Relaxed surfaces of Fe2Co3 (I4/mmm)

Miller indices refer to the conventional cell with roughly a = 2.8 Å, c = 14.2 Å. A slab's termination, or an adsorbate's site, needn't be the most stable one. Unless it was free, the lattice is the bulk crystal's, which may come from another functional.

A (110) slab (15 Co and 10 Fe atoms, net moment 56.7 μB), relaxed in r2SCAN:
25
Lattice="3.9969 0 0 -1.9985 7.0735 0 0 0 22.1339" pbc="T T F"
Fe 1.998 1.423 7.048
Fe 0 5.651 7.048
Co 0 0 7.142
Co 0 2.846 7.159
Co 1.998 4.228 7.159
Co 1.998 0 9.056
Fe 0 1.418 9.056
Co 1.998 2.811 9.063
Co 0 4.263 9.063
Fe 1.998 5.656 9.056
Co 0 0 11.067
Fe 1.998 1.418 11.067
Co 0 2.824 11.067
Co 1.998 4.249 11.067
Fe 0 5.655 11.067
Co 1.998 0 13.078
Fe 0 1.418 13.078
Co 1.998 2.811 13.071
Co 0 4.263 13.071
Fe 1.998 5.656 13.078
Co 0 0 14.992
Co 0 2.846 14.975
Co 1.998 4.228 14.975
Fe 1.998 1.423 15.086
Fe 0 5.651 15.086

A (110) slab with H added as an adsorbate (30 Co, 20 Fe and 1 H atoms, net moment 113.4 μB), relaxed in r2SCAN with the first 30 atoms held:
51
Lattice="1.9985 7.0735 0 -7.9939 0 0 0 0 22.1339" pbc="T T F"
Fe -5.995 1.423 5.798
Fe -1.998 1.423 5.798
Fe -3.997 5.651 5.798
Fe 0 5.651 5.798
Co -3.997 0 5.892
Co 0 0 5.892
Co -3.997 2.846 5.909
Co 0 2.846 5.909
Co -5.995 4.228 5.909
Co -1.998 4.228 5.909
Co -5.995 0 7.806
Co -1.998 0 7.806
Fe -3.997 1.418 7.806
Fe 0 1.418 7.806
Co -5.995 2.811 7.813
Co -1.998 2.811 7.813
Co -3.997 4.263 7.813
Co 0 4.263 7.813
Fe -5.995 5.656 7.806
Fe -1.998 5.656 7.806
Co -3.997 0 9.817
Co 0 0 9.817
Fe -5.995 1.418 9.817
Fe -1.998 1.418 9.817
Co -3.997 2.824 9.817
Co 0 2.824 9.817
Co -5.995 4.249 9.817
Co -1.998 4.249 9.817
Fe -3.997 5.655 9.817
Fe 0 5.655 9.817
Co -5.993 0 11.822
Co -1.99 0 11.833
Fe -3.997 1.419 11.827
Fe -0.001 1.418 11.825
Co -5.994 2.802 11.828
Co -1.994 2.811 11.821
Co -3.995 4.27 11.831
Co 0.004 4.265 11.818
Fe -5.996 5.654 11.826
Fe -1.999 5.656 11.826
Co -3.971 0 13.739
Co -4.002 2.842 13.726
Co -0.012 2.851 13.718
Co -6.002 4.218 13.723
Co -2.009 4.237 13.721
Co -7.978 0 13.772
Fe -1.994 1.425 13.831
Fe 0.005 5.649 13.829
Fe -5.992 1.424 13.859
Fe -3.995 5.65 13.86
H -6.641 0.003 14.844

A (110) slab with H added as an adsorbate (30 Co, 20 Fe and 1 H atoms, net moment 113.3 μB), relaxed in r2SCAN with the first 30 atoms held:
51
Lattice="1.9985 7.0735 0 -7.9939 0 0 0 0 22.1339" pbc="T T F"
Fe -5.995 1.423 5.798
Fe -1.998 1.423 5.798
Fe -3.997 5.651 5.798
Fe 0 5.651 5.798
Co -3.997 0 5.892
Co 0 0 5.892
Co -3.997 2.846 5.909
Co 0 2.846 5.909
Co -5.995 4.228 5.909
Co -1.998 4.228 5.909
Co -5.995 0 7.806
Co -1.998 0 7.806
Fe -3.997 1.418 7.806
Fe 0 1.418 7.806
Co -5.995 2.811 7.813
Co -1.998 2.811 7.813
Co -3.997 4.263 7.813
Co 0 4.263 7.813
Fe -5.995 5.656 7.806
Fe -1.998 5.656 7.806
Co -3.997 0 9.817
Co 0 0 9.817
Fe -5.995 1.418 9.817
Fe -1.998 1.418 9.817
Co -3.997 2.824 9.817
Co 0 2.824 9.817
Co -5.995 4.249 9.817
Co -1.998 4.249 9.817
Fe -3.997 5.655 9.817
Fe 0 5.655 9.817
Co -5.994 0 11.825
Co -2.001 0.004 11.833
Fe -4 1.421 11.83
Fe -0.003 1.42 11.824
Co -5.991 2.809 11.825
Co -1.996 2.811 11.81
Co -4.006 4.265 11.824
Co -0.005 4.265 11.822
Fe -5.996 5.658 11.822
Fe -1.998 5.65 11.836
Co -0.006 0.006 13.737
Co 0.026 2.838 13.725
Co -5.984 4.236 13.717
Co -2.003 7.064 13.742
Fe -6.001 1.415 13.825
Fe -2.001 1.428 13.847
Co -3.985 2.838 13.772
Co -1.987 4.235 13.751
Fe -4.006 5.662 13.831
Fe 0.006 5.654 13.829
H -2.612 2.921 14.786

A (110) slab with H added as an adsorbate (30 Co, 20 Fe and 1 H atoms, net moment 113.2 μB), relaxed in r2SCAN with the first 30 atoms held:
51
Lattice="1.9985 7.0735 0 -7.9939 0 0 0 0 22.1339" pbc="T T F"
Fe -5.995 1.423 5.798
Fe -1.998 1.423 5.798
Fe -3.997 5.651 5.798
Fe 0 5.651 5.798
Co -3.997 0 5.892
Co 0 0 5.892
Co -3.997 2.846 5.909
Co 0 2.846 5.909
Co -5.995 4.228 5.909
Co -1.998 4.228 5.909
Co -5.995 0 7.806
Co -1.998 0 7.806
Fe -3.997 1.418 7.806
Fe 0 1.418 7.806
Co -5.995 2.811 7.813
Co -1.998 2.811 7.813
Co -3.997 4.263 7.813
Co 0 4.263 7.813
Fe -5.995 5.656 7.806
Fe -1.998 5.656 7.806
Co -3.997 0 9.817
Co 0 0 9.817
Fe -5.995 1.418 9.817
Fe -1.998 1.418 9.817
Co -3.997 2.824 9.817
Co 0 2.824 9.817
Co -5.995 4.249 9.817
Co -1.998 4.249 9.817
Fe -3.997 5.655 9.817
Fe 0 5.655 9.817
Co -5.997 0.001 11.83
Co -1.998 0.002 11.827
Fe -3.993 1.419 11.831
Fe 0.001 1.423 11.81
Co -5.997 2.808 11.822
Co -2 2.811 11.819
Co -3.997 4.266 11.824
Co 0.004 4.262 11.83
Fe -5.995 5.66 11.829
Fe -1.997 5.657 11.827
Co -3.997 0 13.74
Co -4 2.841 13.728
Co -0.005 2.835 13.745
Co -5.995 4.233 13.72
Co -2.011 4.236 13.723
Co -0.006 0.005 13.752
Fe -5.983 1.424 13.846
Fe -0.006 5.638 13.836
Fe -4 5.653 13.836
Fe -1.997 1.421 13.855
H -0.326 1.423 14.726

A (110) slab (30 Co and 20 Fe atoms, net moment 113.4 μB), relaxed in r2SCAN with the first 30 atoms held:
50
Lattice="1.9985 7.0735 0 -7.9939 0 0 0 0 22.1339" pbc="T T F"
Fe -5.995 1.423 5.798
Fe -1.998 1.423 5.798
Fe -3.997 5.651 5.798
Fe 0 5.651 5.798
Co -3.997 0 5.892
Co 0 0 5.892
Co -3.997 2.846 5.909
Co 0 2.846 5.909
Co -5.995 4.228 5.909
Co -1.998 4.228 5.909
Co -5.995 0 7.806
Co -1.998 0 7.806
Fe -3.997 1.418 7.806
Fe 0 1.418 7.806
Co -5.995 2.811 7.813
Co -1.998 2.811 7.813
Co -3.997 4.263 7.813
Co 0 4.263 7.813
Fe -5.995 5.656 7.806
Fe -1.998 5.656 7.806
Co -3.997 0 9.817
Co 0 0 9.817
Fe -5.995 1.418 9.817
Fe -1.998 1.418 9.817
Co -3.997 2.824 9.817
Co 0 2.824 9.817
Co -5.995 4.249 9.817
Co -1.998 4.249 9.817
Fe -3.997 5.655 9.817
Fe 0 5.655 9.817
Co -5.995 0 11.829
Co -1.997 0 11.828
Fe -3.996 1.418 11.829
Fe 0.001 1.417 11.829
Co -5.995 2.81 11.823
Co -1.997 2.81 11.823
Co -3.996 4.263 11.823
Co 0.001 4.263 11.822
Fe -5.994 5.656 11.829
Fe -1.998 5.656 11.829
Co -7.991 0 13.745
Co -3.994 0 13.744
Co -3.998 2.846 13.727
Co -0.001 2.846 13.726
Co -5.996 4.228 13.727
Co -2 4.229 13.727
Fe -5.994 1.422 13.837
Fe -1.996 1.422 13.836
Fe -3.996 5.652 13.838
Fe 0.002 5.651 13.836
